Relaxed structures from a DFT study of Fe on Ag's site at the coherent twin boundary on (111) in Ag (Fm-3m)

They can include metastable forms and reference structures, such as a clean host or a free molecule. Learned potentials proposed many of the starting structures, and made any amorphous part.

A guest at one site (Ag167Fe, net moment 3.1 μB), relaxed in r2SCAN:
168
Lattice="8.7081 -5.0276 0 0 10.0552 0 0 0 33.2044" pbc="T T T"
Ag 2.903 0.016 0.028
Ag 1.466 2.506 0.028
Ag 4.34 2.506 0.028
Ag 5.805 -3.352 2.359
Ag 1.463 -0.817 2.359
Ag 4.342 -0.817 2.359
Ag 7.257 -0.838 2.359
Ag 0.024 1.676 2.359
Fe 2.903 1.676 2.358
Ag 5.782 1.676 2.359
Ag 1.463 4.169 2.359
Ag 4.342 4.169 2.359
Ag 7.257 4.19 2.359
Ag 0 6.703 2.359
Ag 2.903 6.704 2.359
Ag 7.259 -4.188 4.725
Ag 5.803 -1.675 4.725
Ag 8.704 -1.674 4.726
Ag 1.466 0.846 4.689
Ag 4.34 0.846 4.689
Ag 7.255 0.84 4.725
Ag 2.903 3.335 4.689
Ag 5.809 3.354 4.726
Ag 1.451 5.863 4.725
Ag 4.355 5.863 4.725
Ag 0.003 8.38 4.725
Ag 2.903 8.375 4.726
Ag 4.353 -2.514 7.1
Ag 7.257 -2.513 7.1
Ag 0.004 0.003 7.09
Ag 2.903 0.003 7.086
Ag 5.801 0.003 7.09
Ag 1.454 2.512 7.086
Ag 4.352 2.512 7.086
Ag 7.257 2.515 7.1
Ag -0.001 5.027 7.1
Ag 2.903 5.022 7.09
Ag 5.806 5.027 7.1
Ag 1.452 7.541 7.1
Ag 7.257 -4.19 9.473
Ag 2.903 -1.674 9.471
Ag 5.806 -1.675 9.473
Ag 1.452 0.838 9.468
Ag 4.353 0.838 9.468
Ag 7.257 0.837 9.473
Ag 0.002 3.351 9.471
Ag 2.903 3.351 9.468
Ag 5.804 3.351 9.471
Ag 1.452 5.866 9.473
Ag 4.353 5.866 9.473
Ag -0.001 8.38 9.473
Ag 5.805 -3.352 11.845
Ag 1.451 -0.838 11.843
Ag 4.354 -0.838 11.843
Ag 7.258 -0.838 11.844
Ag 0 1.676 11.843
Ag 2.903 1.676 11.843
Ag 5.805 1.676 11.843
Ag 1.452 4.19 11.843
Ag 4.354 4.19 11.843
Ag 7.256 4.189 11.844
Ag 0 6.703 11.845
Ag 2.903 6.704 11.844
Ag 4.354 -2.514 14.217
Ag 7.257 -2.514 14.217
Ag 0 0 14.216
Ag 2.903 0 14.216
Ag 5.805 0 14.216
Ag 1.451 2.514 14.216
Ag 4.354 2.514 14.216
Ag 7.256 2.514 14.217
Ag 0 5.027 14.217
Ag 2.903 5.027 14.216
Ag 5.805 5.027 14.217
Ag 1.452 7.542 14.217
Ag 7.257 -4.19 16.589
Ag 2.903 -1.676 16.589
Ag 5.806 -1.675 16.589
Ag 1.451 0.838 16.588
Ag 4.354 0.838 16.588
Ag 7.256 0.838 16.589
Ag 0 3.352 16.589
Ag 2.903 3.352 16.588
Ag 5.806 3.352 16.589
Ag 1.452 5.865 16.589
Ag 4.354 5.865 16.589
Ag 0 8.38 16.589
Ag 5.805 -3.352 18.961
Ag 1.451 -0.838 18.961
Ag 4.354 -0.838 18.961
Ag 7.257 -0.838 18.961
Ag 0 1.676 18.961
Ag 2.903 1.676 18.961
Ag 5.805 1.676 18.961
Ag 1.451 4.19 18.961
Ag 4.354 4.19 18.961
Ag 7.257 4.19 18.961
Ag 0 6.703 18.961
Ag 2.903 6.704 18.961
Ag 4.354 -2.514 21.334
Ag 7.257 -2.514 21.334
Ag 0 0 21.333
Ag 2.903 0 21.333
Ag 5.806 0 21.333
Ag 1.451 2.514 21.333
Ag 4.354 2.514 21.333
Ag 7.256 2.514 21.334
Ag 0 5.027 21.334
Ag 2.903 5.028 21.333
Ag 5.805 5.027 21.334
Ag 1.452 7.542 21.334
Ag 7.257 -4.19 23.71
Ag 2.903 -1.675 23.711
Ag 5.806 -1.676 23.71
Ag 1.451 0.838 23.71
Ag 4.354 0.838 23.71
Ag 7.257 0.837 23.71
Ag 0.001 3.351 23.711
Ag 2.903 3.352 23.71
Ag 5.805 3.351 23.711
Ag 1.452 5.866 23.71
Ag 4.353 5.866 23.71
Ag -0.001 8.38 23.71
Ag 4.355 -2.512 26.086
Ag 7.258 -2.515 26.086
Ag 0 0 26.087
Ag 2.903 0 26.088
Ag 5.806 0 26.087
Ag 1.452 2.514 26.088
Ag 4.354 2.514 26.088
Ag 7.256 2.513 26.086
Ag 0.001 5.027 26.086
Ag 2.903 5.028 26.087
Ag 5.804 5.027 26.086
Ag 1.451 7.543 26.086
Ag 5.805 -3.352 28.456
Ag 1.451 -0.836 28.461
Ag 4.354 -0.836 28.461
Ag 7.259 -0.839 28.457
Ag 0.001 1.675 28.461
Ag 2.903 1.676 28.463
Ag 5.804 1.675 28.461
Ag 1.453 4.189 28.461
Ag 4.353 4.189 28.461
Ag 7.255 4.188 28.457
Ag 0 6.703 28.456
Ag 2.903 6.706 28.457
Ag 2.903 -1.67 30.836
Ag 5.807 -1.676 30.826
Ag 1.454 0.839 30.841
Ag 4.352 0.839 30.841
Ag 7.257 0.837 30.826
Ag 0.005 3.349 30.836
Ag 2.903 3.349 30.841
Ag 5.8 3.349 30.836
Ag 8.707 3.352 30.826
Ag 1.452 5.867 30.826
Ag 4.353 5.867 30.826
Ag 7.256 5.864 30.826
Ag 4.355 -2.511 33.197
Ag 7.259 -2.516 33.197
Ag 5.809 -0.002 33.196
Ag 7.255 2.512 33.197
Ag 0.003 5.027 33.197
Ag 2.903 5.032 33.196
Ag 5.803 5.027 33.197
Ag 8.704 5.025 33.196
Ag 1.451 7.544 33.197

A guest at one site (Ag167Fe, net moment 3.2 μB), relaxed in r2SCAN:
168
Lattice="8.7081 -5.0276 0 0 10.0552 0 0 0 33.2044" pbc="T T T"
Ag 5.809 -3.354 2.369
Ag 1.452 -0.838 2.364
Ag 4.355 -0.839 2.363
Ag 7.257 -0.836 2.363
Ag 0 1.677 2.364
Ag 2.899 1.674 2.369
Ag 5.804 1.675 2.363
Ag 1.451 4.191 2.363
Ag 4.353 4.189 2.363
Ag 7.256 4.189 2.364
Ag 0 6.708 2.369
Ag 2.904 6.703 2.363
Ag 2.907 -1.678 4.73
Ag 5.81 -1.678 4.736
Ag 4.35 0.835 4.736
Ag 7.256 0.843 4.736
Ag 2.898 3.349 4.736
Ag 5.801 3.349 4.73
Ag 0 3.357 4.73
Ag 1.452 5.871 4.736
Ag 4.359 5.862 4.736
Ag 7.273 -4.199 4.75
Ag 1.435 0.828 4.75
Ag 0 8.398 4.75
Ag 4.355 -2.515 7.104
Ag 7.279 -2.548 7.104
Fe 0 0 7.104
Ag 2.862 -0.002 7.104
Ag 5.805 0 7.104
Ag 1.429 2.48 7.104
Ag 4.353 2.513 7.104
Ag 7.275 2.55 7.104
Ag 0 5.029 7.104
Ag 2.903 5.028 7.104
Ag 5.846 5.025 7.104
Ag 1.433 7.578 7.104
Ag 7.273 -4.199 9.458
Ag 2.907 -1.678 9.478
Ag 5.81 -1.678 9.472
Ag 1.435 0.828 9.458
Ag 4.35 0.835 9.472
Ag 7.256 0.843 9.472
Ag 2.898 3.349 9.472
Ag 5.801 3.349 9.478
Ag 0 3.357 9.478
Ag 1.452 5.871 9.472
Ag 4.359 5.862 9.472
Ag 0 8.398 9.458
Ag 5.809 -3.354 11.84
Ag 1.452 -0.838 11.844
Ag 4.355 -0.839 11.845
Ag 7.257 -0.836 11.845
Ag 0 1.677 11.844
Ag 2.899 1.674 11.84
Ag 5.804 1.675 11.845
Ag 1.451 4.191 11.845
Ag 4.353 4.189 11.845
Ag 7.256 4.189 11.844
Ag 0 6.708 11.84
Ag 2.904 6.703 11.845
Ag 4.355 -2.514 14.216
Ag 7.256 -2.513 14.214
Ag 0 0 14.214
Ag 2.903 0 14.214
Ag 5.805 0 14.217
Ag 1.452 2.514 14.214
Ag 4.353 2.513 14.216
Ag 7.257 2.513 14.214
Ag 0 5.028 14.216
Ag 2.903 5.028 14.217
Ag 5.805 5.028 14.214
Ag 1.452 7.541 14.214
Ag 7.257 -4.19 16.586
Ag 2.903 -1.676 16.586
Ag 5.806 -1.676 16.587
Ag 1.451 0.838 16.586
Ag 4.354 0.838 16.587
Ag 7.257 0.838 16.587
Ag 0 3.352 16.586
Ag 2.902 3.351 16.587
Ag 5.806 3.352 16.586
Ag 1.451 5.866 16.587
Ag 4.355 5.865 16.587
Ag 0 8.38 16.586
Ag 5.806 -3.352 18.959
Ag 1.451 -0.838 18.959
Ag 4.354 -0.838 18.959
Ag 7.257 -0.838 18.959
Ag 0 1.676 18.959
Ag 2.902 1.676 18.959
Ag 5.805 1.676 18.959
Ag 1.451 4.19 18.959
Ag 4.354 4.189 18.959
Ag 7.257 4.19 18.959
Ag 0 6.704 18.959
Ag 2.903 6.704 18.959
Ag 4.354 -2.514 21.331
Ag 7.257 -2.514 21.33
Ag 0 0 21.331
Ag 2.903 0 21.33
Ag 5.805 0 21.33
Ag 1.451 2.514 21.33
Ag 4.354 2.514 21.331
Ag 7.257 2.514 21.33
Ag 0 5.028 21.331
Ag 2.903 5.028 21.33
Ag 5.805 5.027 21.33
Ag 1.452 7.541 21.33
Ag 7.257 -4.19 23.706
Ag 2.902 -1.676 23.706
Ag 5.806 -1.676 23.706
Ag 1.451 0.838 23.706
Ag 4.354 0.838 23.706
Ag 7.256 0.838 23.706
Ag 0 3.351 23.706
Ag 2.902 3.352 23.706
Ag 5.806 3.352 23.706
Ag 1.452 5.866 23.706
Ag 4.354 5.865 23.706
Ag 0 8.379 23.706
Ag 4.354 -2.514 26.082
Ag 7.257 -2.514 26.083
Ag 0 0 26.082
Ag 2.903 0 26.083
Ag 5.805 0 26.083
Ag 1.451 2.514 26.083
Ag 4.354 2.514 26.082
Ag 7.257 2.514 26.083
Ag 0 5.028 26.082
Ag 2.903 5.028 26.083
Ag 5.805 5.027 26.083
Ag 1.452 7.541 26.083
Ag 5.806 -3.352 28.454
Ag 1.451 -0.838 28.454
Ag 4.354 -0.838 28.454
Ag 7.257 -0.838 28.454
Ag 0 1.676 28.454
Ag 2.902 1.676 28.454
Ag 5.805 1.676 28.454
Ag 1.451 4.19 28.454
Ag 4.354 4.189 28.454
Ag 7.257 4.19 28.454
Ag 0 6.704 28.454
Ag 2.903 6.704 28.454
Ag 7.257 -4.19 30.827
Ag 2.903 -1.676 30.826
Ag 5.806 -1.676 30.825
Ag 1.451 0.838 30.827
Ag 4.354 0.838 30.825
Ag 7.257 0.838 30.825
Ag 0 3.352 30.826
Ag 2.902 3.351 30.825
Ag 5.806 3.352 30.826
Ag 1.451 5.866 30.825
Ag 4.355 5.865 30.825
Ag 0 8.38 30.827
Ag 4.355 -2.514 33.196
Ag 7.256 -2.513 33.199
Ag 0 0 33.198
Ag 2.903 0 33.199
Ag 5.805 0 33.196
Ag 1.452 2.514 33.199
Ag 4.353 2.513 33.196
Ag 7.257 2.513 33.199
Ag 0 5.028 33.196
Ag 2.903 5.028 33.196
Ag 5.805 5.028 33.199
Ag 1.452 7.541 33.199

A guest at one site (Ag167Fe, net moment 3.1 μB), relaxed in r2SCAN:
168
Lattice="8.7081 -5.0276 0 0 10.0552 0 0 0 33.2044" pbc="T T T"
Ag 7.262 -2.517 0.002
Ag 0.002 0.001 0.007
Ag 2.9 0.001 0.007
Ag 1.451 2.511 0.007
Ag 4.349 2.511 0.002
Ag 1.451 7.547 0.002
Ag 5.807 -3.354 2.363
Ag 1.451 -0.821 2.4
Ag 4.358 -0.84 2.362
Ag 7.259 -0.839 2.363
Ag 0.014 1.668 2.4
Ag 2.888 1.668 2.4
Ag 5.803 1.674 2.363
Ag 1.451 4.194 2.362
Ag 4.351 4.189 2.363
Ag 7.253 4.187 2.362
Ag -0.001 6.706 2.363
Ag 2.903 6.706 2.363
Ag 7.28 -4.19 4.729
Ag 2.891 -1.655 4.729
Ag 5.806 -1.676 4.729
Fe 1.451 0.838 4.728
Ag 4.331 0.838 4.729
Ag 7.257 0.838 4.729
Ag 0.012 3.332 4.729
Ag 2.891 3.332 4.729
Ag 5.805 3.351 4.729
Ag 1.451 5.866 4.729
Ag 4.354 5.866 4.729
Ag 0.011 8.4 4.729
Ag 4.353 -2.513 7.1
Ag 7.255 -2.513 7.101
Ag 0.014 0.008 7.064
Ag 2.889 0.008 7.064
Ag 5.804 0 7.1
Ag 1.451 2.498 7.064
Ag 4.356 2.515 7.101
Ag 7.258 2.515 7.1
Ag 0 5.026 7.1
Ag 2.902 5.026 7.1
Ag 5.807 5.028 7.1
Ag 1.451 7.539 7.101
Ag 2.904 -1.671 9.468
Ag 5.806 -1.676 9.473
Ag 1.451 0.838 9.457
Ag 4.351 0.835 9.468
Ag 7.257 0.838 9.474
Ag 0.004 3.35 9.468
Ag 2.898 3.35 9.468
Ag 5.804 3.351 9.473
Ag 8.707 3.356 9.468
Ag 1.451 5.867 9.473
Ag 4.354 5.866 9.474
Ag 7.26 5.862 9.468
Ag 5.806 -3.352 11.842
Ag 1.451 -0.836 11.839
Ag 4.354 -0.838 11.843
Ag 7.258 -0.838 11.842
Ag 0.001 1.675 11.839
Ag 2.901 1.675 11.839
Ag 5.805 1.675 11.842
Ag 1.451 4.19 11.843
Ag 4.353 4.189 11.842
Ag 7.257 4.19 11.843
Ag 0 6.704 11.842
Ag 2.903 6.704 11.842
Ag 4.354 -2.514 14.215
Ag 7.258 -2.514 14.213
Ag 0 0 14.214
Ag 2.903 0 14.214
Ag 5.806 0 14.215
Ag 1.451 2.514 14.214
Ag 4.353 2.513 14.213
Ag 7.257 2.514 14.215
Ag 0 5.028 14.215
Ag 2.903 5.028 14.215
Ag 5.805 5.028 14.215
Ag 1.451 7.543 14.213
Ag 7.257 -4.19 16.587
Ag 2.903 -1.676 16.587
Ag 5.806 -1.676 16.586
Ag 1.451 0.838 16.586
Ag 4.354 0.838 16.587
Ag 7.257 0.838 16.588
Ag 0 3.352 16.587
Ag 2.903 3.352 16.587
Ag 5.805 3.352 16.586
Ag 1.451 5.866 16.586
Ag 4.354 5.866 16.588
Ag 0 8.379 16.587
Ag 5.806 -3.351 18.959
Ag 1.451 -0.838 18.959
Ag 4.354 -0.838 18.959
Ag 7.257 -0.838 18.959
Ag 0 1.676 18.959
Ag 2.902 1.676 18.959
Ag 5.805 1.676 18.959
Ag 1.451 4.19 18.959
Ag 4.354 4.189 18.959
Ag 7.256 4.189 18.959
Ag 0.001 6.704 18.959
Ag 2.902 6.704 18.959
Ag 4.354 -2.514 21.332
Ag 7.257 -2.514 21.332
Ag 0 0 21.332
Ag 2.903 0 21.332
Ag 5.806 0 21.332
Ag 1.451 2.514 21.332
Ag 4.354 2.514 21.332
Ag 7.257 2.514 21.332
Ag 0 5.028 21.332
Ag 2.903 5.028 21.332
Ag 5.805 5.028 21.332
Ag 1.451 7.542 21.332
Ag 7.256 -4.19 23.708
Ag 2.903 -1.676 23.708
Ag 5.806 -1.676 23.708
Ag 1.451 0.838 23.708
Ag 4.354 0.838 23.708
Ag 7.257 0.838 23.709
Ag 0 3.352 23.708
Ag 2.903 3.352 23.708
Ag 5.805 3.352 23.708
Ag 1.451 5.866 23.708
Ag 4.354 5.866 23.709
Ag 0 8.379 23.708
Ag 4.355 -2.513 26.085
Ag 7.257 -2.514 26.085
Ag 0 0 26.085
Ag 2.903 0 26.085
Ag 5.805 -0.001 26.085
Ag 1.451 2.514 26.085
Ag 4.354 2.513 26.085
Ag 7.256 2.514 26.085
Ag 0.001 5.028 26.085
Ag 2.902 5.028 26.085
Ag 5.805 5.027 26.085
Ag 1.451 7.542 26.085
Ag 5.806 -3.353 28.457
Ag 1.451 -0.838 28.458
Ag 4.354 -0.838 28.458
Ag 7.258 -0.838 28.457
Ag 0 1.676 28.458
Ag 2.902 1.676 28.458
Ag 5.804 1.675 28.457
Ag 1.451 4.19 28.458
Ag 4.353 4.189 28.457
Ag 7.257 4.19 28.458
Ag 0 6.705 28.457
Ag 2.903 6.705 28.457
Ag 7.258 -4.191 30.832
Ag 2.903 -1.674 30.832
Ag 5.808 -1.677 30.828
Ag 1.451 0.838 30.834
Ag 4.353 0.837 30.832
Ag 7.257 0.838 30.826
Ag 0.001 3.351 30.832
Ag 2.901 3.351 30.832
Ag 5.803 3.35 30.828
Ag 1.451 5.868 30.828
Ag 4.354 5.866 30.826
Ag 0 8.381 30.832
Ag 4.355 -2.514 33.196
Ag 5.806 -0.001 33.196
Ag 7.255 2.514 33.196
Ag 0.001 5.029 33.196
Ag 2.902 5.029 33.196
Ag 5.805 5.026 33.196

A guest at one site (Ag167Fe, net moment 3.1 μB), relaxed in r2SCAN:
168
Lattice="8.7081 -5.0276 0 0 10.0552 0 0 0 33.2044" pbc="T T T"
Ag 1.437 -0.83 2.318
Ag 0 1.659 2.318
Ag 7.271 4.198 2.318
Ag 5.802 -3.35 2.356
Ag 4.352 -0.836 2.355
Ag 7.256 -0.841 2.355
Ag 2.907 1.678 2.356
Ag 5.808 1.676 2.355
Ag 1.452 4.187 2.355
Ag 4.356 4.192 2.355
Ag 0 6.699 2.356
Ag 2.9 6.704 2.355
Ag 7.259 -4.191 4.711
Ag 2.898 -1.673 4.715
Ag 5.804 -1.676 4.725
Ag 1.449 0.837 4.711
Ag 4.355 0.839 4.725
Ag 7.257 0.837 4.725
Ag 0 3.346 4.715
Ag 2.904 3.352 4.725
Ag 5.81 3.355 4.715
Ag 1.451 5.864 4.725
Ag 4.353 5.867 4.725
Ag 0 8.382 4.711
Ag 4.352 -2.513 7.099
Ag 7.257 -2.515 7.094
Ag 0 0 7.093
Ag 2.901 0.001 7.094
Ag 5.805 0 7.1
Ag 1.451 2.512 7.094
Ag 4.356 2.515 7.099
Ag 7.258 2.515 7.094
Ag 0 5.026 7.099
Ag 2.903 5.028 7.1
Ag 5.807 5.028 7.094
Ag 1.45 7.542 7.094
Ag 7.257 -4.19 9.472
Ag 2.902 -1.676 9.472
Ag 5.806 -1.676 9.474
Ag 1.451 0.838 9.472
Ag 4.353 0.837 9.474
Ag 7.257 0.839 9.474
Ag 0 3.351 9.472
Ag 2.902 3.351 9.474
Ag 5.806 3.352 9.472
Ag 1.451 5.867 9.474
Ag 4.355 5.865 9.474
Ag 0 8.38 9.472
Ag 5.806 -3.352 11.846
Ag 1.451 -0.838 11.845
Ag 4.354 -0.838 11.846
Ag 7.257 -0.838 11.846
Ag 0 1.676 11.845
Ag 2.903 1.676 11.846
Ag 5.805 1.676 11.846
Ag 1.451 4.19 11.846
Ag 4.354 4.189 11.846
Ag 7.257 4.19 11.845
Ag 0 6.704 11.846
Ag 2.903 6.704 11.846
Ag 4.354 -2.514 14.219
Ag 7.257 -2.514 14.218
Ag 0 0 14.218
Ag 2.903 0 14.218
Ag 5.805 0 14.218
Ag 1.451 2.514 14.218
Ag 4.354 2.514 14.219
Ag 7.257 2.514 14.218
Ag 0 5.028 14.219
Ag 2.903 5.028 14.218
Ag 5.805 5.027 14.218
Ag 1.452 7.541 14.218
Ag 7.257 -4.19 16.59
Ag 2.903 -1.676 16.591
Ag 5.805 -1.676 16.59
Ag 1.452 0.838 16.59
Ag 4.354 0.838 16.59
Ag 7.257 0.838 16.59
Ag 0 3.352 16.591
Ag 2.903 3.352 16.59
Ag 5.806 3.352 16.591
Ag 1.451 5.866 16.59
Ag 4.354 5.866 16.59
Ag 0 8.379 16.59
Ag 5.805 -3.351 18.963
Ag 1.451 -0.838 18.963
Ag 4.354 -0.838 18.963
Ag 7.257 -0.838 18.963
Ag 0 1.676 18.963
Ag 2.903 1.676 18.963
Ag 5.805 1.676 18.963
Ag 1.451 4.19 18.963
Ag 4.354 4.189 18.963
Ag 7.257 4.19 18.963
Ag 0 6.703 18.963
Ag 2.903 6.704 18.963
Ag 4.354 -2.514 21.336
Ag 7.257 -2.514 21.335
Ag 0 0 21.336
Ag 2.902 0 21.335
Ag 5.805 0 21.335
Ag 1.451 2.513 21.335
Ag 4.354 2.514 21.336
Ag 7.257 2.514 21.335
Ag 0 5.028 21.336
Ag 2.903 5.028 21.335
Ag 5.806 5.028 21.335
Ag 1.451 7.542 21.335
Ag 7.257 -4.19 23.713
Ag 2.903 -1.676 23.713
Ag 5.807 -1.676 23.711
Ag 1.451 0.838 23.713
Ag 4.353 0.837 23.711
Ag 7.256 0.839 23.711
Ag 0 3.352 23.713
Ag 2.901 3.352 23.711
Ag 5.805 3.352 23.713
Ag 1.452 5.867 23.711
Ag 4.355 5.865 23.711
Ag 0 8.38 23.713
Ag 4.356 -2.515 26.087
Ag 7.258 -2.515 26.091
Ag 0 0 26.093
Ag 2.901 -0.001 26.091
Ag 5.805 0 26.085
Ag 1.45 2.513 26.091
Ag 4.352 2.513 26.087
Ag 7.257 2.515 26.091
Ag 0 5.03 26.087
Ag 2.903 5.028 26.085
Ag 5.807 5.027 26.091
Ag 1.451 7.543 26.091
Ag 5.81 -3.355 28.466
Ag 1.449 -0.837 28.47
Ag 4.355 -0.839 28.456
Ag 7.257 -0.837 28.456
Ag 0 1.673 28.47
Ag 2.898 1.673 28.466
Ag 5.804 1.676 28.456
Ag 1.451 4.191 28.456
Ag 4.353 4.189 28.456
Ag 7.259 4.191 28.47
Ag 0 6.709 28.466
Ag 2.904 6.703 28.456
Ag 2.907 -1.678 30.825
Ag 5.808 -1.677 30.826
Ag 4.352 0.836 30.826
Ag 7.256 0.841 30.826
Ag 5.802 3.35 30.825
Ag 0 3.356 30.825
Ag 2.9 3.351 30.826
Ag 1.452 5.868 30.826
Ag 4.356 5.864 30.826
Ag 7.271 -4.198 30.863
Ag 1.437 0.83 30.863
Ag 0 8.396 30.863
Ag 4.354 -2.514 33.193
Ag 7.268 -2.534 33.193
Fe 0 0 33.193
Ag 2.879 0 33.193
Ag 5.805 0 33.193
Ag 1.44 2.494 33.193
Ag 4.354 2.514 33.193
Ag 7.268 2.534 33.193
Ag 0 5.028 33.193
Ag 2.903 5.028 33.193
Ag 5.829 5.028 33.193
Ag 1.44 7.562 33.193
